Relaxed surfaces of BeSiN2 (I-42d)

Miller indices refer to the conventional cell with roughly a = 4.0 Å, c = 8.1 Å. A slab's termination, or an adsorbate's site, needn't be the most stable one. Unless it was free, the lattice is the bulk crystal's, which may come from another functional.

A (110) slab (8 Be, 16 N and 8 Si atoms), relaxed in r2SCAN:
32
Lattice="4.9669 0 0 -1.6634 4.6801 0 0 0 23.7784" pbc="T T F"
N 1.683 4.029 6.836
N 0.047 1.716 6.923
Si 4.781 0.072 7.09
Be 1.522 2.455 7.075
Be 0.83 4.675 8.213
N 2.506 1.754 8.314
Si -0.822 2.337 8.274
N -0.793 4.069 8.256
N 0.015 1.771 9.724
Si 1.669 2.329 9.747
Be 0.012 0.006 9.772
N 1.668 4.071 9.76
N 2.49 1.731 11.157
Be -0.814 2.333 11.169
N -0.804 4.103 11.186
Si 0.844 4.67 11.166
N 0.007 1.731 12.621
Be 1.67 2.333 12.609
N 1.679 4.103 12.592
Si -1.639 4.67 12.612
Be 2.495 0.006 14.007
Si -0.814 2.329 14.031
N -0.816 4.071 14.018
N 2.498 1.771 14.054
N 0.022 1.754 15.465
Si 1.661 2.337 15.505
N 1.69 4.069 15.522
Be -1.654 4.675 15.566
Si 2.297 0.072 16.689
Be 4.005 2.455 16.704
N 2.531 1.716 16.855
N -0.801 4.029 16.942

A (102) slab (16 Be, 32 N and 16 Si atoms), relaxed in r2SCAN:
64
Lattice="4.0507 0 0 0 11.4672 0 0 0 23.7872" pbc="T T F"
N 3.075 1.397 6.831
N 3.147 4.284 6.797
N 3.115 7.171 6.922
N 3.101 10.026 6.917
Be 3.847 11.44 7.046
Si 3.863 2.785 7.063
Si 3.89 5.725 7.114
Be 3.893 8.671 7.098
Be 2.03 1.395 8.22
Si 2.058 10.054 8.213
N 1.025 2.88 8.294
Be 2.011 4.282 8.317
N 1.09 5.736 8.254
Si 2.044 7.212 8.282
N 1.052 8.606 8.299
N 1.029 11.462 8.316
N 3.063 4.284 9.748
N 3.025 7.167 9.739
Be 0.005 8.633 9.749
N 3.032 10.056 9.741
Si 0.018 11.452 9.735
N 3.086 1.434 9.753
Si 0.025 2.85 9.763
Be 4.047 5.745 9.801
N 1.01 0.005 11.181
Be 2.051 1.43 11.165
N 1.043 2.891 11.16
Si 2.048 4.308 11.182
N 1.054 5.74 11.162
Si 2.036 7.181 11.175
N 1.022 8.592 11.196
Be 2.043 10.045 11.154
Si 0.023 0.01 12.605
N 3.069 1.427 12.627
Be 0.026 2.887 12.622
N 3.035 4.313 12.606
Be 0.018 5.74 12.633
N 3.047 7.193 12.592
Si 0.011 8.604 12.612
N 3.079 10.045 12.625
N 1.037 0.034 14.039
Si 2.051 1.468 14.024
N 1.06 2.883 14.034
N 1.006 5.729 14.046
Be 2.03 7.152 14.038
N 1 8.618 14.048
Be 2.021 10.04 13.986
Si 2.043 4.333 14.052
Be 4.037 0.036 15.47
N 3.051 1.438 15.493
N 3.054 4.323 15.471
N 3.078 7.179 15.489
Si 0.019 8.573 15.505
N 3.116 10.049 15.533
Be 0.005 2.923 15.567
Si 0.033 5.731 15.574
Si 1.837 1.533 16.724
Be 1.821 4.344 16.741
Be 1.868 7.114 16.689
Si 1.864 10.06 16.673
N 1.075 5.759 16.871
N 1.09 8.614 16.865
N 1.121 0.034 16.99
N 1.049 2.921 16.956

A (112) slab (10 Be, 20 N and 10 Si atoms), relaxed in r2SCAN with the first 16 atoms held:
40
Lattice="4.9669 0 0 0 5.7286 0 0 0 25.4202" pbc="T T F"
N 1.676 2.848 11.54
N 4.159 4.313 11.54
N 1.657 0.017 11.567
N 4.14 1.415 11.567
Si 0.012 0 12.139
Si 2.495 1.432 12.139
Be 0.012 2.864 12.139
Be 2.495 4.296 12.139
N 2.508 1.449 13.88
N 0.005 2.881 13.907
N 2.488 4.28 13.907
N 0.024 5.712 13.88
Be 3.327 0 14.479
Be 0.843 1.432 14.479
Si 3.327 2.864 14.479
Si 0.843 4.296 14.479
N 2.563 1.445 6.948
N 2.519 4.298 6.947
N 0.044 5.717 6.916
Si 3.363 5.679 7.371
Si 1.047 1.136 7.515
Be 2.977 2.913 7.538
Be 1.054 4.517 7.494
N 0.822 1.481 9.182
N 3.309 2.877 9.244
N 0.812 4.264 9.213
N 3.342 5.727 9.209
Be 4.124 1.419 9.783
Si 1.664 2.872 9.805
Si 4.131 4.314 9.791
Be 1.714 5.704 9.815
N 0.848 1.519 16.109
N 0.859 4.263 16.184
N 3.144 0.015 16.32
N 3.366 2.816 16.374
Be 1.7 2.86 16.484
Si 1.44 0.048 16.848
Si 4.243 1.275 16.88
Be 4.24 4.527 16.899
N 0.08 0.114 17.972
